Relaxed structures from a DFT study of CH3 adsorbed on hydroxylated α-Al2O3(0001), with 15.3 bridging OH per nm²

They can include metastable forms and reference structures, such as a clean host or a free molecule. Learned potentials proposed many of the starting structures, and made any amorphous part.

The free adsorbate (CH3, net moment 1 μB), relaxed in r2SCAN+rVV10:
4
CH3
C 0 0 0
H 0.276 0.779 0.692
H 0.087 -1.035 0.291
H -0.363 0.255 -0.982

A slab (Al49CH24O84, net moment 1 μB), relaxed in r2SCAN+rVV10 with the first 35 atoms held:
158
Lattice="12.5758 0 0 -6.2879 10.891 0 0 0 24" pbc="T T F"
Al 0.001 0 5
Al 8.085 1.556 5
Al 3.594 3.112 5
Al -0.897 4.668 5
Al 7.187 6.224 5
Al 2.696 7.78 5
Al -1.796 9.335 5
O 11.002 0.59 5.137
O 1.299 1.069 5.137
O 3.871 1.453 5.137
O 6.511 2.146 5.137
O 9.383 2.625 5.137
O -0.621 3.009 5.137
O 2.019 3.702 5.137
O 4.892 4.181 5.137
O 7.464 4.565 5.137
O -2.472 5.258 5.137
O 0.401 5.737 5.137
O 2.972 6.121 5.137
O 5.612 6.814 5.137
O -4.091 7.293 5.137
O -1.519 7.677 5.137
O 1.121 8.369 5.137
O 3.994 8.848 5.137
O 6.565 9.233 5.137
O -3.37 9.925 5.137
O -0.498 10.404 5.137
O 2.074 10.789 5.137
Al 5.391 1.038 6.002
Al 0.899 2.594 6.002
Al 8.984 4.149 6.002
Al 4.492 5.705 6.002
Al 0.001 7.261 6.002
Al -4.49 8.817 6.002
Al 3.594 10.373 6.002
Al 2.696 0.519 6.281
Al 10.78 2.075 6.281
Al 6.289 3.631 6.281
Al 1.797 5.187 6.281
Al -2.694 6.743 6.281
Al 5.39 8.299 6.281
Al 0.899 9.854 6.281
O 4.275 0.066 7.281
O 6.788 0.559 7.278
O 9.598 0.933 7.278
O -0.216 1.621 7.28
O 2.298 2.115 7.278
O 5.106 2.489 7.279
O 7.868 3.177 7.28
O 10.382 3.671 7.278
O 0.615 4.045 7.279
O 3.377 4.733 7.281
O 5.89 5.227 7.278
O 8.7 5.601 7.279
O -1.114 6.289 7.281
O 1.399 6.782 7.279
O 4.208 7.156 7.279
O 6.97 7.845 7.281
O -3.092 8.338 7.278
O -0.283 8.712 7.279
O 2.479 9.4 7.28
O 4.992 9.894 7.278
O -4.774 10.268 7.279
Al 8.086 1.554 8.15
Al 3.594 3.11 8.151
Al -0.897 4.666 8.152
Al 7.188 6.222 8.15
Al 2.696 7.778 8.151
Al -1.795 9.334 8.151
Al -6.287 10.89 8.151
Al 5.387 1.038 8.611
Al 0.895 2.594 8.612
Al 8.981 4.15 8.611
Al 4.489 5.707 8.611
Al -0.002 7.261 8.612
Al -4.494 8.818 8.612
Al 3.591 10.373 8.611
O 8.358 0.12 9.461
O 11.187 0.477 9.465
O 1.113 0.965 9.466
O 3.869 1.677 9.464
O 6.694 2.034 9.47
O 9.196 2.52 9.464
O -0.624 3.232 9.464
O 2.203 3.59 9.468
O 4.705 4.077 9.466
O 7.462 4.788 9.464
O -2.289 5.145 9.468
O 0.213 5.632 9.467
O 2.97 6.344 9.464
O 5.796 6.702 9.468
O 8.299 7.188 9.466
O -1.521 7.9 9.464
O 1.304 8.257 9.468
O 3.807 8.744 9.466
O 6.564 9.456 9.463
O -3.186 9.813 9.468
O -0.684 10.3 9.467
Al 2.696 0.518 10.387
Al 10.78 2.072 10.388
Al 6.288 3.63 10.385
Al 1.797 5.185 10.387
Al -2.693 6.741 10.387
Al 5.391 8.298 10.387
Al 0.899 9.853 10.386
Al 12.554 0.021 10.722
Al 8.066 1.575 10.72
Al 3.571 3.132 10.721
Al -0.921 4.685 10.725
Al 7.164 6.245 10.721
Al 2.673 7.8 10.723
Al -1.818 9.356 10.722
O 6.943 0.445 11.615
O 9.607 1.096 11.559
O -0.423 1.542 11.627
O 2.448 1.999 11.611
H 0.328 2.159 11.65
O 5.113 2.657 11.57
O 7.666 3.101 11.626
O -2.051 3.555 11.605
H 8.42 3.717 11.631
O 0.622 4.21 11.567
O 3.171 4.653 11.629
O 6.039 5.111 11.609
H 3.923 5.269 11.648
O 8.704 5.767 11.569
O -1.321 6.208 11.63
O 1.548 6.667 11.61
O 4.214 7.323 11.568
O 6.763 7.765 11.629
O -2.942 8.222 11.611
H 7.515 8.381 11.65
O -0.277 8.881 11.569
O 2.273 9.322 11.628
O 5.142 9.779 11.609
H 3.026 9.938 11.646
O -4.768 10.434 11.568
O -2.219 10.877 11.629
H 4.822 0.601 11.652
H -0.567 6.821 11.65
H 7.352 0.152 12.433
H 2.845 1.712 12.436
H -1.689 3.26 12.444
H 6.436 4.83 12.437
H 1.945 6.38 12.436
H -2.542 7.936 12.436
H 5.536 9.496 12.437
H 9.773 1.333 12.475
H 5.27 2.927 12.474
H 0.79 4.463 12.474
H 8.87 6.035 12.473
H 4.382 7.584 12.473
H -0.112 9.145 12.473
H -4.603 10.696 12.473
H 8.474 2.57 13.847
C 9.17 2.164 14.57
H 9.049 1.158 14.942
H 9.961 2.78 14.971

A slab (Al49CH24O84, net moment 1 μB), relaxed in r2SCAN+rVV10 with the first 35 atoms held:
158
Lattice="12.5758 0 0 -6.2879 10.891 0 0 0 24" pbc="T T F"
Al 0.001 0 5
Al 8.085 1.556 5
Al 3.594 3.112 5
Al -0.897 4.668 5
Al 7.187 6.224 5
Al 2.696 7.78 5
Al -1.796 9.335 5
O 11.002 0.59 5.137
O 1.299 1.069 5.137
O 3.871 1.453 5.137
O 6.511 2.146 5.137
O 9.383 2.625 5.137
O -0.621 3.009 5.137
O 2.019 3.702 5.137
O 4.892 4.181 5.137
O 7.464 4.565 5.137
O -2.472 5.258 5.137
O 0.401 5.737 5.137
O 2.972 6.121 5.137
O 5.612 6.814 5.137
O -4.091 7.293 5.137
O -1.519 7.677 5.137
O 1.121 8.369 5.137
O 3.994 8.848 5.137
O 6.565 9.233 5.137
O -3.37 9.925 5.137
O -0.498 10.404 5.137
O 2.074 10.789 5.137
Al 5.391 1.038 6.002
Al 0.899 2.594 6.002
Al 8.984 4.149 6.002
Al 4.492 5.705 6.002
Al 0.001 7.261 6.002
Al -4.49 8.817 6.002
Al 3.594 10.373 6.002
Al 2.696 0.519 6.281
Al 10.78 2.075 6.281
Al 6.289 3.631 6.281
Al 1.797 5.187 6.281
Al -2.694 6.743 6.281
Al 5.391 8.299 6.281
Al 0.899 9.854 6.28
O 4.275 0.065 7.28
O 6.789 0.559 7.277
O 9.598 0.933 7.279
O -0.216 1.621 7.281
O 2.297 2.115 7.278
O 5.106 2.489 7.278
O 7.869 3.177 7.28
O 10.382 3.671 7.278
O 0.615 4.045 7.279
O 3.376 4.733 7.28
O 5.891 5.227 7.278
O 8.7 5.601 7.279
O -1.114 6.289 7.281
O 1.399 6.783 7.278
O 4.208 7.156 7.279
O 6.97 7.845 7.281
O -3.092 8.338 7.278
O -0.283 8.712 7.279
O 2.479 9.4 7.28
O 4.992 9.894 7.278
O -4.774 10.268 7.279
Al 3.595 3.11 8.15
Al 8.086 1.554 8.151
Al -0.897 4.666 8.151
Al 7.188 6.222 8.152
Al 2.696 7.778 8.151
Al -1.795 9.334 8.151
Al -6.286 10.89 8.151
Al 5.388 1.038 8.611
Al 0.896 2.594 8.611
Al 8.98 4.15 8.612
Al 4.489 5.706 8.611
Al -0.003 7.262 8.611
Al -4.494 8.817 8.612
Al 3.591 10.374 8.611
O 8.361 0.12 9.463
O 11.186 0.478 9.468
O 1.112 0.965 9.467
O 3.867 1.676 9.46
O 6.696 2.033 9.465
O 9.198 2.52 9.466
O -0.622 3.233 9.464
O 2.203 3.589 9.469
O 4.704 4.076 9.463
O 7.461 4.788 9.464
O -2.288 5.146 9.468
O 0.214 5.633 9.466
O 2.971 6.344 9.464
O 5.796 6.701 9.468
O 8.298 7.188 9.467
O -1.521 7.9 9.464
O 1.305 8.258 9.468
O 3.807 8.744 9.466
O 6.564 9.456 9.464
O -3.187 9.813 9.468
O -0.685 10.3 9.466
Al 2.696 0.518 10.386
Al 10.781 2.074 10.387
Al 6.289 3.627 10.388
Al 1.797 5.185 10.385
Al -2.694 6.741 10.387
Al 5.392 8.296 10.387
Al 0.9 9.853 10.387
Al 12.554 0.02 10.722
Al 8.063 1.577 10.722
Al 3.575 3.13 10.72
Al -0.921 4.688 10.722
Al 7.163 6.241 10.725
Al 2.673 7.801 10.721
Al -1.819 9.356 10.722
O 6.938 0.444 11.609
H 4.822 0.603 11.646
O 9.604 1.099 11.568
O -0.422 1.542 11.629
O 2.452 2.001 11.615
O 5.116 2.652 11.559
O 7.662 3.098 11.627
O -2.044 3.555 11.611
H 8.413 3.715 11.65
O 0.622 4.212 11.57
O 3.175 4.657 11.626
O 6.033 5.111 11.605
H 3.928 5.273 11.631
O 8.706 5.766 11.567
O -1.321 6.209 11.629
O 1.548 6.667 11.609
H -0.569 6.825 11.648
O 4.213 7.323 11.569
O 6.763 7.764 11.63
O -2.943 8.223 11.61
O -0.277 8.879 11.568
O 2.272 9.321 11.629
O 5.143 9.778 11.611
H 3.024 9.937 11.65
O -4.768 10.436 11.569
O -2.218 10.878 11.628
H 0.33 2.157 11.651
H 7.518 8.377 11.65
H 7.333 0.161 12.437
H 2.86 1.708 12.433
H -1.646 3.268 12.436
H 6.395 4.815 12.444
H 1.944 6.386 12.437
H -2.547 7.936 12.436
H 5.542 9.492 12.436
H 9.77 1.361 12.473
H 5.282 2.89 12.474
H 0.779 4.482 12.474
H 8.874 6.019 12.474
H 4.379 7.59 12.473
H -0.11 9.14 12.473
H -4.603 10.7 12.473
H 3.98 4.121 13.847
C 4.688 3.727 14.565
H 4.582 2.721 14.943
H 5.475 4.354 14.955

A slab (Al49CH24O84, net moment 1 μB), relaxed in r2SCAN+rVV10 with the first 35 atoms held:
158
Lattice="12.5758 0 0 -6.2879 10.891 0 0 0 24" pbc="T T F"
Al 0.001 0 5
Al 8.085 1.556 5
Al 3.594 3.112 5
Al -0.897 4.668 5
Al 7.187 6.224 5
Al 2.696 7.78 5
Al -1.796 9.335 5
O 11.002 0.59 5.137
O 1.299 1.069 5.137
O 3.871 1.453 5.137
O 6.511 2.146 5.137
O 9.383 2.625 5.137
O -0.621 3.009 5.137
O 2.019 3.702 5.137
O 4.892 4.181 5.137
O 7.464 4.565 5.137
O -2.472 5.258 5.137
O 0.401 5.737 5.137
O 2.972 6.121 5.137
O 5.612 6.814 5.137
O -4.091 7.293 5.137
O -1.519 7.677 5.137
O 1.121 8.369 5.137
O 3.994 8.848 5.137
O 6.565 9.233 5.137
O -3.37 9.925 5.137
O -0.498 10.404 5.137
O 2.074 10.789 5.137
Al 5.391 1.038 6.002
Al 0.899 2.594 6.002
Al 8.984 4.149 6.002
Al 4.492 5.705 6.002
Al 0.001 7.261 6.002
Al -4.49 8.817 6.002
Al 3.594 10.373 6.002
Al 2.696 0.519 6.281
Al 10.78 2.075 6.281
Al 6.289 3.631 6.281
Al 1.797 5.187 6.281
Al -2.694 6.742 6.281
Al 5.39 8.298 6.281
Al 0.899 9.854 6.281
O 4.275 0.066 7.281
O 6.789 0.559 7.277
O 9.598 0.933 7.279
O -0.216 1.621 7.281
O 2.297 2.115 7.278
O 5.106 2.489 7.279
O 7.868 3.177 7.28
O 10.382 3.671 7.278
O 0.615 4.045 7.279
O 3.377 4.733 7.281
O 5.89 5.227 7.278
O 8.7 5.601 7.279
O -1.114 6.289 7.281
O 1.399 6.783 7.279
O 4.208 7.157 7.279
O 6.97 7.845 7.28
O -3.092 8.338 7.278
O -0.283 8.712 7.279
O 2.479 9.4 7.28
O 4.992 9.894 7.278
O -4.774 10.268 7.279
Al -6.286 10.89 8.15
Al 8.086 1.555 8.15
Al 3.594 3.111 8.151
Al -0.897 4.666 8.152
Al 7.188 6.222 8.151
Al 2.696 7.778 8.151
Al -1.795 9.334 8.151
Al 5.387 1.038 8.611
Al 0.895 2.594 8.612
Al 8.98 4.15 8.611
Al 4.489 5.706 8.611
Al -0.002 7.262 8.612
Al -4.493 8.817 8.611
Al 3.591 10.374 8.611
O 8.358 0.12 9.461
O 11.186 0.478 9.469
O 1.113 0.964 9.466
O 3.868 1.677 9.463
O 6.693 2.034 9.467
O 9.196 2.52 9.464
O -0.623 3.232 9.465
O 2.203 3.59 9.468
O 4.705 4.077 9.466
O 7.462 4.789 9.463
O -2.288 5.146 9.468
O 0.214 5.632 9.467
O 2.97 6.345 9.464
O 5.796 6.702 9.467
O 8.299 7.188 9.466
O -1.52 7.9 9.464
O 1.305 8.257 9.47
O 3.807 8.744 9.467
O 6.564 9.456 9.462
O -3.186 9.813 9.468
O -0.684 10.3 9.466
Al 2.697 0.517 10.386
Al 10.778 2.073 10.39
Al 6.289 3.63 10.386
Al 1.798 5.186 10.387
Al -2.693 6.741 10.387
Al 5.392 8.297 10.385
Al 0.899 9.853 10.387
Al 12.556 0.019 10.719
Al 8.061 1.577 10.72
Al 3.571 3.132 10.723
Al -0.92 4.687 10.724
Al 7.165 6.244 10.722
Al 2.674 7.8 10.724
Al -1.818 9.355 10.722
O 6.937 0.444 11.609
H 4.822 0.6 11.649
O 9.601 1.102 11.562
O -0.419 1.541 11.629
O 2.446 1.999 11.61
H 0.333 2.158 11.648
O 5.112 2.655 11.567
O 7.66 3.098 11.627
O -2.048 3.556 11.607
H 8.414 3.711 11.649
O 0.622 4.211 11.569
O 3.17 4.654 11.629
O 6.039 5.112 11.61
H 3.924 5.267 11.649
O 8.705 5.768 11.568
O -1.321 6.208 11.63
O 1.55 6.668 11.612
O 4.216 7.323 11.567
O 6.763 7.765 11.627
O -2.942 8.223 11.61
H 7.516 8.38 11.649
O -0.276 8.879 11.569
O 2.275 9.324 11.63
O 5.144 9.779 11.608
H 3.027 9.941 11.638
O -4.767 10.433 11.566
O -2.219 10.877 11.628
H -0.568 6.823 11.651
H 7.333 0.165 12.438
H 2.843 1.712 12.436
H -1.679 3.274 12.447
H 6.435 4.825 12.436
H 1.948 6.379 12.437
H -2.546 7.937 12.437
H 5.535 9.492 12.437
H 9.749 1.33 12.481
H 5.282 2.912 12.473
H 0.788 4.469 12.474
H 8.872 6.026 12.474
H 4.391 7.573 12.474
H -0.112 9.142 12.474
H -4.595 10.68 12.474
H 11.399 0.718 13.793
H 3.698 10.447 14.168
C 10.677 0.321 14.495
H 10.656 0.66 15.519

A slab (Al49CH24O84, net moment 1 μB), relaxed in r2SCAN+rVV10 with the first 35 atoms held:
158
Lattice="12.5758 0 0 -6.2879 10.891 0 0 0 24" pbc="T T F"
Al 0 0 5
Al 8.09 1.56 5
Al 3.59 3.11 5
Al -0.9 4.67 5
Al 7.19 6.22 5
Al 2.7 7.78 5
Al -1.8 9.34 5
O 11 0.59 5.14
O 1.3 1.07 5.14
O 3.87 1.45 5.14
O 6.51 2.15 5.14
O 9.38 2.62 5.14
O -0.62 3.01 5.14
O 2.02 3.7 5.14
O 4.89 4.18 5.14
O 7.46 4.57 5.14
O -2.47 5.26 5.14
O 0.4 5.74 5.14
O 2.97 6.12 5.14
O 5.61 6.81 5.14
O -4.09 7.29 5.14
O -1.52 7.68 5.14
O 1.12 8.37 5.14
O 3.99 8.85 5.14
O 6.56 9.23 5.14
O -3.37 9.93 5.14
O -0.5 10.4 5.14
O 2.07 10.79 5.14
Al 5.39 1.04 6
Al 0.9 2.59 6
Al 8.98 4.15 6
Al 4.49 5.7 6
Al 0 7.26 6
Al -4.49 8.82 6
Al 3.59 10.37 6
Al 2.696 0.52 6.288
Al 10.78 2.074 6.285
Al 6.286 3.631 6.286
Al 1.795 5.187 6.285
Al -2.694 6.744 6.285
Al 5.389 8.296 6.285
Al 0.896 9.853 6.284
O 4.274 0.065 7.283
O 6.786 0.559 7.28
O 9.596 0.932 7.28
O -0.217 1.62 7.281
O 2.297 2.115 7.28
O 5.104 2.489 7.281
O 7.867 3.177 7.28
O 10.38 3.67 7.277
O 0.614 4.043 7.28
O 3.375 4.732 7.283
O 5.888 5.226 7.28
O 8.698 5.6 7.279
O -1.116 6.288 7.281
O 1.398 6.782 7.28
O 4.206 7.155 7.28
O 6.969 7.845 7.281
O -3.094 8.34 7.279
O -0.284 8.711 7.282
O 2.477 9.4 7.282
O 4.99 9.893 7.279
O -4.776 10.268 7.279
Al 8.084 1.554 8.152
Al 3.594 3.11 8.154
Al -0.898 4.666 8.151
Al 7.186 6.222 8.151
Al 2.694 7.778 8.152
Al -1.796 9.333 8.154
Al 6.287 10.889 8.152
Al 5.386 1.037 8.612
Al 0.895 2.594 8.612
Al 8.979 4.15 8.611
Al 4.487 5.706 8.612
Al -0.004 7.261 8.612
Al -4.495 8.817 8.611
Al 3.589 10.373 8.611
O 8.358 0.121 9.465
O 11.184 0.478 9.468
O 1.111 0.964 9.467
O 3.868 1.676 9.466
O 6.693 2.034 9.469
O 9.195 2.52 9.466
O -0.624 3.232 9.464
O 2.202 3.589 9.47
O 4.704 4.077 9.468
O 7.459 4.787 9.462
O -2.289 5.145 9.466
O 0.213 5.631 9.467
O 2.97 6.344 9.466
O 5.794 6.701 9.47
O 8.296 7.187 9.464
O -1.523 7.899 9.465
O 1.303 8.257 9.47
O 3.805 8.744 9.467
O 6.562 9.456 9.465
O -3.189 9.813 9.47
O -0.686 10.299 9.469
Al 2.695 0.517 10.388
Al 10.779 2.074 10.387
Al 6.288 3.63 10.387
Al 1.796 5.185 10.388
Al -2.696 6.739 10.389
Al 5.388 8.297 10.386
Al 0.898 9.852 10.388
Al 12.552 0.021 10.722
Al 8.061 1.576 10.723
Al 3.57 3.132 10.724
Al -0.922 4.689 10.722
Al 7.166 6.242 10.721
Al 2.671 7.799 10.723
Al -1.821 9.352 10.726
O 6.936 0.443 11.611
O 9.602 1.099 11.569
O -0.424 1.541 11.629
O 2.446 1.998 11.612
O 5.112 2.657 11.57
O 7.661 3.098 11.629
O -2.046 3.555 11.609
H 8.414 3.715 11.647
O 0.62 4.21 11.569
O 3.169 4.653 11.631
O 6.043 5.113 11.616
O 8.707 5.763 11.561
O -1.323 6.209 11.628
O 1.548 6.666 11.612
O 4.213 7.324 11.571
O 6.766 7.769 11.627
O -2.951 8.222 11.605
H 7.52 8.384 11.631
O -0.278 8.877 11.569
O 2.271 9.321 11.63
O 5.14 9.779 11.61
H 3.023 9.936 11.65
O -4.771 10.435 11.571
O -2.221 10.875 11.631
H 4.821 0.597 11.652
H 0.327 2.158 11.651
H 3.922 5.268 11.653
H -0.572 6.826 11.651
H 7.333 0.157 12.437
H 2.846 1.712 12.437
H -1.652 3.273 12.438
H 6.451 4.82 12.434
H 1.946 6.379 12.437
H -2.591 7.928 12.446
H 5.535 9.497 12.438
H 9.77 1.36 12.473
H 5.277 2.92 12.474
H 0.785 4.472 12.474
H 8.874 6.004 12.476
H 4.371 7.594 12.475
H -0.11 9.13 12.476
H -4.607 10.703 12.474
H 7.597 7.266 13.851
C 8.308 6.886 14.572
H -3.478 7.52 14.946
H 8.205 5.887 14.97
